Relaxed point defects in AgGaS2 (I-42d)

Each is one defect in a periodic cell, named by the atoms that it adds and removes. Nearby atoms may have rearranged, and its site needn't be the most stable one. Unless it was free, the lattice is the bulk crystal's, which may come from another functional.

Ag in place of one S atom (Ag13Ga12S23, charge +3), loosely relaxed in r2SCAN+rVV10:
48
Lattice="-8.6015 2.8672 -5.1596 -2.8672 8.6015 5.1596 2.8672 8.6015 -5.1596" pbc="T T T"
Ag -5.891 8.246 -7.698
Ag -6.099 14.488 -7.428
Ga -2.504 10.832 -7.187
S -4.532 10.219 -6.647
S -7.205 12.614 -6.418
S -7.44 6.973 -6.211
Ga -5.41 6.402 -5.629
Ag -2.888 8.884 -5.24
Ga -5.674 17.061 -5.161
Ga -5.705 11.512 -5.131
S -4.394 7.249 -3.862
S -6.889 10.05 -3.866
S -1.137 10.037 -3.877
S -4.38 12.854 -3.886
S 1.237 7.063 -3.782
S -6.905 15.721 -3.839
Ag -8.759 11.296 -2.857
Ga -5.556 14.317 -2.653
Ag -2.938 5.6 -2.606
Ga -0.021 8.533 -2.575
Ga -5.714 8.626 -2.571
Ga -0.085 14.377 -2.587
Ag -2.816 11.336 -2.527
Ag -2.761 17.18 -2.35
S -7.292 13.265 -1.472
S -7.136 7.305 -1.361
S -1.61 7.425 -1.397
S -1.471 13.132 -1.314
S -1.376 1.704 -1.202
S -4.316 4.003 -1.225
S -10.022 9.774 -1.193
S -4.411 9.9 -1.228
S -4.346 15.58 -1.211
Ag -0.212 17.046 -0.154
Ag 0.038 11.542 -0.083
Ag -5.773 11.705 -0.056
Ag -5.659 5.782 0.021
Ga -2.922 8.679 -0.023
Ag -8.726 11.74 -0.009
Ga -2.876 14.329 0.016
Ga -2.776 2.941 0.105
Ag -0.13 6.096 0.054
S -1.624 10.091 1.23
S -1.609 4.449 1.3
S -4.106 7.242 1.308
S -7.293 9.972 1.287
S -4.08 12.898 1.309
Ga -2.864 11.443 2.545

Ag in place of one S atom (Ag13Ga12S23, charge -1), relaxed in r2SCAN+rVV10:
48
Lattice="-8.6015 2.8672 -5.1596 -2.8672 8.6015 5.1596 2.8672 8.6015 -5.1596" pbc="T T T"
Ag -5.435 8.772 -7.757
Ga -3.198 11.543 -7.534
S -7.195 7.281 -6.675
S -6.917 12.682 -6.578
S -4.194 10.055 -6.043
Ag -8.47 14.18 -5.254
Ga -6.199 5.833 -5.146
Ga -5.732 11.398 -5.077
Ga -5.681 17.159 -5.142
Ag -2.684 8.316 -4.91
Ag -6.874 3.426 -4.784
S -4.655 7.148 -3.872
S -1.109 10.031 -3.865
S -6.933 15.724 -3.922
S 1.23 7.083 -3.823
S -7.053 10.099 -3.763
S -4.489 12.88 -3.829
Ag -7.57 5.117 -2.812
Ag -2.885 5.799 -2.604
Ga -5.741 8.621 -2.58
Ag -2.804 11.428 -2.57
Ga -5.703 14.342 -2.568
Ga 0.097 8.63 -2.547
Ag -8.562 11.646 -2.345
S -1.434 1.885 -1.398
S -7.246 7.338 -1.419
S -4.177 15.593 -1.374
S -4.251 4.072 -1.26
S -1.403 7.435 -1.286
S -4.335 9.856 -1.257
S -1.368 13.102 -1.271
S -10.045 9.868 -1.212
S -7.178 13.363 -1.188
Ag -0.754 16.975 -0.525
Ag -5.795 5.708 -0.127
Ag -5.936 11.456 -0.061
Ga -2.853 8.648 -0.007
Ga -2.864 14.308 -0.037
Ga -2.809 3.002 0.085
Ag -0.07 5.709 0.078
S -4.051 7.139 1.241
S -4.171 12.914 1.161
S -7.471 10.025 1.348
S -1.627 10.082 1.288
S -1.508 4.217 1.503
Ag -5.657 8.697 2.498
Ga -2.812 11.654 2.476
Ga -2.827 5.727 2.563

Ag in place of one S atom (Ag13Ga12S23, charge +2, atomic moments summing to 0.6 μB), relaxed in r2SCAN+rVV10:
48
Lattice="-8.6015 2.8672 -5.1596 -2.8672 8.6015 5.1596 2.8672 8.6015 -5.1596" pbc="T T T"
Ag -5.723 8.603 -7.76
Ga -2.793 11.312 -7.533
Ag -6.072 14.563 -7.432
S -7.196 7.009 -6.477
S -7.125 12.602 -6.492
S -4.319 10.174 -6.389
Ga -5.732 5.845 -5.239
Ga -5.71 17.115 -5.16
Ag -2.853 8.531 -5.103
Ga -5.732 11.457 -5.114
Ga -0.001 11.502 -5.095
Ag -2.823 14.308 -5.132
S -6.971 10.029 -3.868
S -1.216 10.043 -3.868
S -4.472 12.883 -3.878
S -6.97 15.745 -3.893
S -4.544 7.149 -3.843
S 1.192 7.113 -3.84
Ga -5.645 14.383 -2.659
Ag -2.858 5.718 -2.632
Ga -5.742 8.626 -2.58
Ga -0.032 8.579 -2.596
Ag -8.566 11.53 -2.607
Ag -2.848 11.461 -2.527
S -4.282 4.1 -1.294
S -7.138 7.334 -1.303
S -1.483 7.393 -1.323
S -9.981 9.835 -1.268
S -4.334 9.844 -1.283
S -1.393 13.124 -1.287
S -7.131 13.203 -1.349
S -4.269 15.59 -1.314
S -1.377 1.758 -1.231
Ag -0.247 17.049 -0.224
Ag -0.003 5.805 -0.06
Ag 0.042 11.399 -0.077
Ga -2.878 8.632 -0.024
Ag -5.799 11.496 -0.022
Ga -2.87 14.313 -0.031
Ag -8.97 11.91 0.295
S -4.1 12.893 1.24
S -1.65 4.402 1.256
S -4.109 7.208 1.279
S -7.353 9.965 1.334
S -1.645 10.045 1.27
Ga -2.848 11.505 2.519
Ga -2.909 5.781 2.563
Ag -5.582 8.643 2.708

Ag in place of one S atom (Ag13Ga12S23, charge -2, atomic moments summing to 0.6 μB), loosely relaxed in r2SCAN+rVV10:
48
Lattice="-8.6015 2.8672 -5.1596 -2.8672 8.6015 5.1596 2.8672 8.6015 -5.1596" pbc="T T T"
Ag -5.468 8.842 -7.8
Ga -3.511 12.22 -6.973
S -7.179 7.18 -6.715
S -7.046 12.641 -6.493
S -4.259 10.162 -6.075
Ag -8.546 14.249 -5.255
Ga -6.13 5.756 -5.178
Ag -2.865 14.277 -5.191
Ag 2.748 8.763 -5.117
Ag -2.724 8.372 -4.993
Ga -5.85 11.352 -5.011
Ag -6.151 3.323 -4.361
S -6.956 15.772 -3.975
S 1.222 7.139 -3.897
S -4.648 7.181 -3.925
S -1.121 9.997 -3.863
S -4.54 12.849 -3.823
S -7.133 10.039 -3.701
Ag -7.987 5.077 -3.249
Ag -2.939 5.804 -2.663
Ga -5.77 8.568 -2.562
Ag -2.824 11.406 -2.597
Ga -5.707 14.409 -2.642
Ga 0.062 8.569 -2.546
Ag -8.64 11.661 -2.299
S -1.387 1.698 -1.433
S -7.241 7.246 -1.437
S -4.187 15.629 -1.427
S -1.42 7.365 -1.289
S -10.115 9.836 -1.28
S -4.338 9.82 -1.277
S -1.415 13.104 -1.335
S -7.139 13.382 -1.267
S -4.095 4.05 -1.208
Ga -8.568 8.554 -0.137
Ag -5.965 11.438 -0.057
Ga -2.87 14.344 -0.076
Ag -0.042 5.632 0.031
Ga -2.859 8.613 -0.028
Ga -2.7 2.855 0.063
S -4.182 12.92 1.127
S -4.043 7.126 1.23
S -7.552 9.982 1.246
S -1.65 10.068 1.256
S -1.439 4.1 1.492
Ag -5.687 8.723 2.398
Ga -2.791 5.674 2.515
Ga -2.88 11.605 2.453

Ag in place of one Ga atom (Ag13Ga11S24, charge -2), relaxed in r2SCAN+rVV10:
48
Lattice="-8.6015 2.8672 -5.1596 -2.8672 8.6015 5.1596 2.8672 8.6015 -5.1596" pbc="T T T"
Ag -5.755 11.484 -10.279
Ag -5.759 8.551 -7.808
S -4.262 10.192 -6.679
S -7.289 12.815 -6.572
S -7.184 6.951 -6.462
Ga -5.714 5.747 -5.188
Ag -3.032 8.655 -5.218
Ga -0.075 11.476 -5.176
Ga -5.705 17.137 -5.169
Ag -8.593 8.576 -5.102
Ag -5.742 11.487 -5.15
Ag -2.782 14.284 -5.048
S -1.33 10.041 -3.952
S -6.895 4.286 -3.927
S -4.547 7.165 -3.854
S -6.904 15.725 -3.875
S 1.177 7.21 -3.838
S -7.056 9.928 -3.735
S -4.37 12.952 -3.71
Ga -5.694 2.762 -2.676
Ag -8.588 5.7 -2.65
Ag -2.87 5.776 -2.558
Ga -0.052 8.718 -2.6
Ga -5.608 14.355 -2.58
Ag -2.9 17.194 -2.579
Ga -5.844 8.544 -2.546
Ag -2.835 11.438 -2.459
Ag -8.598 11.466 -2.513
Ga 0.008 14.318 -2.546
S -4.311 4.069 -1.368
S -1.463 1.659 -1.281
S -1.411 7.393 -1.288
S -4.306 9.733 -1.283
S -7.145 13.176 -1.328
S -7.163 7.24 -1.231
S -10.046 9.783 -1.233
S -1.423 13.154 -1.22
S -4.315 15.634 -1.196
Ag -5.647 11.54 -0.116
Ga -2.845 8.583 0.005
Ag -0.025 11.441 0.02
Ga -2.866 14.395 0.014
S -7.277 10.025 1.143
S -1.709 4.296 1.266
S -4.047 7.181 1.337
S -1.665 10.022 1.335
S -4.075 12.926 1.293
Ga -2.891 11.467 2.588

Ag in place of one Ga atom (Ag13Ga11S24, charge -1, atomic moments summing to 0.8 μB), relaxed in r2SCAN+rVV10:
48
Lattice="-8.6015 2.8672 -5.1596 -2.8672 8.6015 5.1596 2.8672 8.6015 -5.1596" pbc="T T T"
Ag -5.738 11.493 -10.291
Ag -5.731 8.521 -7.831
Ag -5.761 14.282 -7.786
S -4.272 10.18 -6.659
S -7.179 6.951 -6.46
S -7.294 12.782 -6.512
Ga -5.721 5.744 -5.177
Ag -2.978 8.678 -5.223
Ga -0.066 11.462 -5.177
Ag -8.622 8.539 -5.097
Ag -5.714 11.503 -5.125
Ag -2.82 14.341 -5.091
S -6.902 4.289 -3.897
S -4.525 7.174 -3.876
S -1.301 10.033 -3.911
S -6.888 15.72 -3.888
S 1.209 7.2 -3.835
S -7.08 9.941 -3.778
S -4.374 12.992 -3.732
Ga -5.691 2.77 -2.659
Ag -2.897 5.756 -2.559
Ga -5.806 8.571 -2.591
Ga -0.042 8.658 -2.58
Ga 0.008 14.325 -2.555
Ag -2.89 17.184 -2.587
Ag -8.613 11.454 -2.521
Ag -2.852 11.463 -2.504
Ga -5.636 14.362 -2.54
S -1.463 1.647 -1.281
S -4.326 4.067 -1.331
S -7.162 7.281 -1.284
S -1.422 7.368 -1.286
S -4.303 9.76 -1.299
S -1.448 13.15 -1.251
S -7.159 13.159 -1.32
S -10.046 9.784 -1.238
S -4.302 15.628 -1.193
Ag -5.654 11.535 -0.095
Ga -8.557 8.553 -0.017
Ga -2.843 8.594 -0.005
Ag -0.041 11.485 0.014
Ga -2.869 14.386 0.04
S -7.282 10.027 1.163
S -1.703 4.265 1.295
S -4.044 7.178 1.315
S -1.662 10.03 1.324
S -4.079 12.92 1.306
Ga -2.889 11.463 2.596

Ga in place of one S atom (Ag12Ga13S23, charge +1), relaxed in r2SCAN+rVV10:
48
Lattice="-8.6015 2.8672 -5.1596 -2.8672 8.6015 5.1596 2.8672 8.6015 -5.1596" pbc="T T T"
Ag -5.556 8.809 -7.877
Ga -3.042 11.273 -7.575
Ag -5.92 14.443 -7.552
S -7.16 7.196 -6.708
S -7.037 12.547 -6.524
S -4.245 10.011 -6.147
Ga -5.953 5.927 -5.298
Ag -8.49 14.2 -5.264
Ag -8.554 8.631 -5.206
Ga -5.701 11.364 -5.058
Ga -0.022 11.507 -5.137
Ga -5.693 17.16 -5.113
Ag -2.674 8.36 -4.982
Ga -7.072 4.257 -3.893
S -4.61 7.143 -3.879
S 1.196 7.147 -3.917
S -4.531 12.905 -3.865
S -6.969 15.73 -3.91
S -7.034 10.054 -3.782
S -1.19 10.064 -3.829
Ag -2.906 5.744 -2.613
Ga -5.743 8.609 -2.585
Ga -0.013 8.563 -2.609
Ag -2.894 11.493 -2.55
Ga -5.754 14.335 -2.569
Ag -8.597 11.613 -2.495
S -4.308 4.005 -1.359
S -4.216 15.543 -1.377
S -7.136 7.326 -1.28
S -1.458 7.382 -1.318
S -9.966 9.838 -1.264
S -4.336 9.834 -1.275
S -1.351 13.084 -1.293
S -1.322 1.774 -1.242
S -7.208 13.232 -1.206
Ga -2.857 14.277 -0.066
Ag -5.642 5.648 0.007
Ga -2.868 8.623 -0.02
Ag -5.857 11.43 -0.015
S -1.618 4.358 1.249
S -4.147 12.9 1.196
S -4.072 7.184 1.293
S -1.636 10.064 1.253
S -7.407 9.99 1.376
Ga -2.831 11.576 2.473
Ga -2.842 5.769 2.586
Ag -5.606 8.712 2.65
Ag -3.029 8.505 4.924

Ga in place of one S atom (Ag12Ga13S23, charge +3), relaxed in r2SCAN+rVV10:
48
Lattice="-8.6015 2.8672 -5.1596 -2.8672 8.6015 5.1596 2.8672 8.6015 -5.1596" pbc="T T T"
Ag -5.849 8.198 -7.634
Ag -6.095 14.557 -7.395
Ga -2.505 10.893 -7.286
S -4.484 10.195 -6.616
S -7.17 12.602 -6.435
S -7.374 6.832 -6.165
Ga -5.294 6.295 -5.63
Ag -2.862 8.764 -5.274
Ag -8.538 14.402 -5.242
Ga -5.677 11.482 -5.106
Ga -5.724 17.196 -5.144
Ga -7.829 4.342 -3.915
S -1.133 10.001 -3.903
S -4.367 12.88 -3.926
S -6.889 15.738 -3.852
S 1.262 7.009 -3.754
S -4.397 7.218 -3.831
S -6.913 10.083 -3.837
Ag -2.887 5.6 -2.584
Ga -0.012 8.516 -2.592
Ga -5.712 8.641 -2.583
Ag -2.807 11.368 -2.583
Ag -8.623 11.478 -2.586
Ga -5.583 14.287 -2.645
Ag -2.865 17.207 -2.545
S -1.53 7.378 -1.37
S -7.134 13.159 -1.375
S -1.418 1.687 -1.287
S -7.157 7.381 -1.318
S -10.005 9.851 -1.265
S -4.322 9.858 -1.265
S -1.417 13.115 -1.349
S -4.284 15.551 -1.257
S -4.33 4.029 -1.233
Ag -0.376 16.926 -0.278
Ag -5.662 5.847 0.008
Ag -0.014 6.005 0.012
Ga -2.855 8.649 -0.021
Ag -5.678 11.583 -0.028
Ga -2.842 14.289 -0.019
Ga -2.813 2.918 0.067
S -1.594 4.41 1.246
S -7.31 10.067 1.212
S -1.567 10.061 1.234
S -4.055 7.232 1.302
S -4.041 12.889 1.311
Ga -2.816 11.42 2.511
Ga -2.866 5.782 2.576

Ga in place of one S atom (Ag12Ga13S23, charge -1), relaxed in r2SCAN+rVV10:
48
Lattice="-8.6015 2.8672 -5.1596 -2.8672 8.6015 5.1596 2.8672 8.6015 -5.1596" pbc="T T T"
Ag -5.543 8.725 -7.821
Ag -6.047 14.221 -7.681
S -7.094 7.098 -6.638
S -4.183 10.145 -6.324
S -7.211 12.543 -6.277
Ga -5.814 5.774 -5.154
Ag -8.496 8.59 -5.205
Ag 2.617 8.629 -5.128
Ga -5.642 11.353 -5.114
Ag -2.661 8.605 -5.043
S -6.9 15.744 -3.951
Ga -7.221 4.318 -3.889
S -4.444 7.216 -3.924
S -4.449 12.896 -3.916
S 1.153 7.086 -3.843
S -6.935 10.023 -3.794
S -1.094 10.078 -3.775
Ga -5.776 2.894 -2.631
Ag -2.938 5.705 -2.55
Ga -5.688 8.538 -2.605
Ag -2.894 11.431 -2.563
Ga -5.698 14.311 -2.639
Ga 0.011 8.54 -2.525
Ag -8.592 11.493 -2.505
S -1.443 1.731 -1.375
S -7.218 7.277 -1.433
S -1.465 7.348 -1.272
S -4.332 9.802 -1.259
S -1.429 13.131 -1.312
S -7.154 13.207 -1.343
S -4.279 15.545 -1.327
S -4.255 4.012 -1.244
S -10.075 9.891 -1.2
Ag -5.678 5.75 -0.09
Ga -8.55 8.573 -0.065
Ag -5.851 11.484 -0.06
Ga -2.784 2.913 0.043
Ga -2.862 8.617 0.005
Ag -0.02 11.486 0.003
Ga -2.916 14.295 -0.023
S -4.146 12.874 1.23
S -1.61 4.417 1.31
S -4.095 7.185 1.281
S -7.364 9.957 1.258
S -1.649 10.038 1.3
Ga -2.832 11.557 2.545
Ga -2.866 5.807 2.606
Ag -5.729 8.612 2.591

Ga in place of one S atom (Ag12Ga13S23, charge -3), loosely relaxed in r2SCAN+rVV10:
48
Lattice="-8.6015 2.8672 -5.1596 -2.8672 8.6015 5.1596 2.8672 8.6015 -5.1596" pbc="T T T"
Ag -5.488 8.581 -7.801
S -7.219 7.191 -6.557
S -7.054 12.665 -6.468
S -4.236 10.173 -6.337
Ag -8.565 14.228 -5.165
Ag -2.707 8.547 -5.14
Ga -5.692 11.4 -5.132
Ag -8.645 8.649 -5.046
Ag 2.371 8.915 -4.935
Ga -6.707 3.675 -4.781
Ga -6.175 5.947 -4.792
S -4.376 12.866 -3.953
S -6.854 15.694 -4
S -4.497 7.326 -3.851
S 1.203 7.05 -3.824
S -1.121 10.024 -3.843
S -6.994 10.151 -3.732
Ag -8.168 5.171 -3.098
Ga -5.884 2.987 -2.674
Ga -5.585 14.315 -2.659
Ag -2.921 5.73 -2.606
Ga 0.081 8.575 -2.552
Ag -2.898 11.346 -2.563
Ga 0.08 14.186 -2.574
Ga -5.696 8.673 -2.521
Ag -8.544 11.624 -2.122
S -1.583 1.745 -1.531
S -7.23 7.365 -1.472
S -4.296 4.064 -1.26
S -1.434 7.425 -1.29
S -10.111 9.747 -1.269
S -1.448 13.037 -1.295
S -7.057 13.489 -1.271
S -4.157 15.579 -1.344
S -4.357 9.887 -1.109
Ag -5.764 5.829 -0.181
Ga -8.542 8.593 -0.068
Ag -6.197 11.503 -0.064
Ga -2.826 2.912 -0.015
Ga -2.823 8.652 0.05
Ga -2.889 14.278 -0.01
S -3.933 7.007 1.173
S -4.172 12.852 1.182
S -1.535 4.148 1.39
S -7.338 9.799 1.396
S -1.617 10.039 1.391
Ag -5.536 8.401 2.406
Ga -2.863 11.59 2.574

Ga in place of one S atom (Ag12Ga13S23, charge +2, atomic moments summing to 0.7 μB), relaxed in r2SCAN+rVV10:
48
Lattice="-8.6015 2.8672 -5.1596 -2.8672 8.6015 5.1596 2.8672 8.6015 -5.1596" pbc="T T T"
Ag -5.637 8.716 -7.837
Ag -5.917 14.436 -7.551
Ga -2.906 11.256 -7.545
S -7.196 7.126 -6.619
S -7.056 12.563 -6.523
S -4.278 10.057 -6.233
Ga -5.81 5.936 -5.326
Ag -8.495 14.221 -5.268
Ga -5.712 11.395 -5.058
Ga -0.001 11.504 -5.124
Ag -2.801 14.273 -5.128
Ga -5.716 17.156 -5.116
Ag -2.743 8.417 -5.028
Ga -7.147 4.264 -3.876
S 1.21 7.135 -3.893
S -4.592 7.16 -3.857
S -1.192 10.055 -3.856
S -4.515 12.897 -3.856
S -6.971 15.726 -3.89
S -7.031 10.053 -3.81
Ag -2.902 5.733 -2.636
Ga -5.768 8.632 -2.568
Ga -0.02 8.563 -2.612
Ag -2.869 11.483 -2.551
Ga -5.724 14.342 -2.577
Ag -8.609 11.586 -2.517
S -1.341 1.756 -1.259
S -4.302 4.043 -1.328
S -7.148 7.329 -1.276
S -1.468 7.382 -1.335
S -9.977 9.85 -1.25
S -4.329 9.838 -1.287
S -1.356 13.09 -1.296
S -4.233 15.563 -1.35
S -7.183 13.189 -1.232
Ag -0.181 17.112 -0.22
Ag 0.007 5.792 -0.051
Ga -2.847 14.286 -0.068
Ga -2.871 8.62 -0.029
Ag -5.807 11.436 -0.002
S -1.623 10.054 1.236
S -4.121 12.91 1.213
S -1.612 4.359 1.263
S -4.072 7.184 1.286
S -7.386 9.997 1.348
Ga -2.832 11.533 2.457
Ga -2.848 5.778 2.594
Ag -5.614 8.686 2.637

Ga in place of one S atom (Ag12Ga13S23, charge -2, atomic moments summing to 0.5 μB), relaxed in r2SCAN+rVV10:
48
Lattice="-8.6015 2.8672 -5.1596 -2.8672 8.6015 5.1596 2.8672 8.6015 -5.1596" pbc="T T T"
Ag -5.545 8.725 -7.816
Ag -6.004 14.232 -7.642
S -7.104 7.09 -6.653
S -4.192 10.159 -6.325
S -7.251 12.551 -6.247
Ag -8.499 8.577 -5.197
Ga -5.868 5.713 -5.146
Ag 2.678 8.591 -5.131
Ga -5.658 11.36 -5.127
Ag -2.681 8.609 -5.028
S -6.878 15.77 -3.952
Ga -7.28 4.337 -3.87
S -4.461 7.209 -3.942
S -4.439 12.888 -3.926
S 1.154 7.094 -3.849
S -6.935 10.02 -3.795
S -1.083 10.07 -3.784
Ga -5.825 2.944 -2.666
Ga -5.676 14.323 -2.655
Ag -2.971 5.694 -2.563
Ga -5.686 8.53 -2.603
Ag -2.877 11.425 -2.572
Ga 0.015 8.538 -2.521
Ag -8.58 11.504 -2.493
S -1.433 1.701 -1.381
S -7.196 7.335 -1.374
S -7.133 13.232 -1.363
S -1.474 7.334 -1.283
S -4.32 9.806 -1.265
S -1.445 13.142 -1.309
S -4.275 15.554 -1.321
S -4.252 3.992 -1.236
S -10.063 9.866 -1.241
Ag -5.671 5.742 -0.114
Ag -5.891 11.467 -0.078
Ga -2.759 2.907 0.028
Ga -8.523 8.63 -0.049
Ga -2.857 8.614 0.001
Ag -0.017 11.534 0.019
Ga -2.927 14.299 -0.003
S -4.166 12.858 1.221
S -1.603 4.393 1.325
S -4.085 7.176 1.267
S -7.351 9.97 1.314
S -1.649 10.043 1.292
Ga -2.848 11.546 2.546
Ga -2.855 5.786 2.591
Ag -5.705 8.587 2.59

Ga in place of one Ag atom (Ag11Ga13S24, charge +2), loosely relaxed in r2SCAN+rVV10:
48
Lattice="-8.6015 2.8672 -5.1596 -2.8672 8.6015 5.1596 2.8672 8.6015 -5.1596" pbc="T T T"
Ag -5.782 8.604 -7.73
Ga -2.889 11.371 -7.684
S -7.132 12.717 -6.452
S -7.198 6.961 -6.449
S -4.323 10.197 -6.402
Ga -5.76 5.724 -5.232
Ag -2.939 8.508 -5.079
Ga -5.739 11.474 -5.137
Ga -0.025 11.463 -5.104
Ag -8.568 14.342 -5.143
Ga -5.741 17.226 -5.083
S -7.077 4.158 -3.959
S 1.344 7.299 -3.966
S -6.976 10.045 -3.87
S -1.243 10.008 -3.891
S -4.512 12.925 -3.883
S -4.621 7.081 -3.815
S -6.97 15.795 -3.839
Ag -8.582 5.746 -2.603
Ag -2.879 5.731 -2.587
Ga -5.779 8.613 -2.573
Ga 0.015 8.682 -2.556
Ag -8.585 11.462 -2.553
Ag -2.892 11.467 -2.592
Ga -5.724 14.342 -2.578
Ag -2.867 17.207 -2.572
S -1.399 7.374 -1.359
S -4.283 4.039 -1.325
S -7.259 7.429 -1.299
S -4.308 9.812 -1.309
S -7.155 13.105 -1.28
S -1.409 13.094 -1.313
S -4.294 15.569 -1.266
S -1.303 1.54 -1.212
S -10.174 9.943 -1.213
Ag -5.755 5.739 -0.054
Ga -2.846 8.593 -0.069
Ga -2.835 14.321 -0.071
Ag -0.01 5.766 0.01
Ag -5.655 11.505 0.02
S -4.112 7.189 1.222
S -1.652 4.327 1.291
S -1.607 9.994 1.251
S -7.354 10.068 1.288
S -4.012 12.938 1.321
Ga -2.95 5.754 2.516
Ga -2.775 11.446 2.514
Ga -2.871 8.601 5.151

One Ag vacancy (Ag23Ga24S48, charge -1), relaxed in r2SCAN+rVV10:
95
Lattice="-5.7343 5.7343 -10.3193 -8.6015 -8.6015 -5.1596 -8.6015 8.6015 5.1596" pbc="T T T"
S -12.748 -1.558 -14.342
Ag -14.267 -0.08 -12.996
S -12.897 -4.091 -11.619
S -12.917 1.632 -11.642
S -18.651 1.669 -11.603
Ga -14.332 -2.865 -10.351
Ag -11.466 0.008 -10.325
Ga -14.336 2.852 -10.341
Ga -8.567 2.898 -10.294
S -7.32 4.41 -9.184
S -9.818 -4.323 -9.009
S -13.122 -1.435 -9.034
S -15.556 1.427 -9.039
S -9.809 1.44 -9.029
S -18.85 4.285 -9.02
S -13.124 4.29 -9.041
S -15.552 7.163 -9.037
S -9.821 7.179 -9.024
Ag -5.804 2.949 -7.817
Ga -8.552 5.711 -7.811
Ga -20.111 5.756 -7.802
Ag -11.46 -2.863 -7.741
Ga -14.344 -0.008 -7.744
Ga -8.597 0.01 -7.735
Ag -17.203 2.857 -7.737
Ag -11.464 2.865 -7.735
Ga -14.34 5.726 -7.746
Ag -17.21 8.594 -7.733
Ag -11.467 8.603 -7.739
S -12.911 1.213 -6.451
S -7.14 1.227 -6.466
S -10.008 4.525 -6.478
S -18.66 6.937 -6.464
S -12.909 6.947 -6.452
S -7.168 6.957 -6.467
S -15.783 10.243 -6.454
S -15.774 -1.213 -6.44
S -10.034 -1.206 -6.438
S -15.774 4.519 -6.446
S -9.924 -7.008 -6.303
Ga -5.719 0.009 -5.154
Ag -8.596 2.867 -5.172
Ag -2.873 2.87 -5.161
Ga -17.234 5.722 -5.159
Ga -11.449 5.731 -5.188
Ag -8.61 8.594 -5.18
Ga -11.51 11.504 -5.182
Ag -14.332 -2.867 -5.149
Ag -8.603 -2.881 -5.15
Ga -11.483 -0.001 -5.15
Ag -14.349 2.864 -5.144
Ag -14.336 8.609 -5.145
S -10.256 -4.312 -3.857
S -6.944 -1.431 -3.872
S -15.987 1.437 -3.851
S -10.253 1.44 -3.874
S -12.668 4.306 -3.887
S -6.937 4.302 -3.879
S -16.005 7.16 -3.873
S -10.254 7.164 -3.872
S -12.69 10.046 -3.852
S -12.704 -1.414 -3.843
S -4.498 1.421 -3.842
Ga -11.478 -2.877 -2.59
Ga -5.723 -2.874 -2.58
Ag -8.596 0.005 -2.578
Ga -11.479 2.864 -2.575
Ga -5.718 2.877 -2.579
Ag -14.327 5.737 -2.586
Ag -8.595 5.732 -2.583
Ga -11.47 8.611 -2.586
Ag -14.425 -0.074 -2.493
Ag -2.798 0.057 -2.483
Ga -17.23 2.831 -2.515
S -10.04 -1.655 -1.296
S -4.294 -1.658 -1.298
S -12.92 1.648 -1.312
S -7.168 1.672 -1.284
S -15.754 4.091 -1.299
S -10.036 4.085 -1.29
S -4.288 4.084 -1.282
S -12.892 7.386 -1.286
S -10.03 9.805 -1.278
Ag -11.489 0.003 -0.009
Ag -5.725 0 -0.005
Ga -14.378 2.825 0.021
Ga -2.832 2.833 -0.025
Ga -8.597 2.889 0.019
Ag -11.471 5.73 0.024
Ga -8.606 8.599 0.037
S -13.138 4.279 1.285
S -7.391 4.323 1.317
S -9.827 7.16 1.31
Ga -8.578 5.773 2.65
S -7.289 7.012 4.025
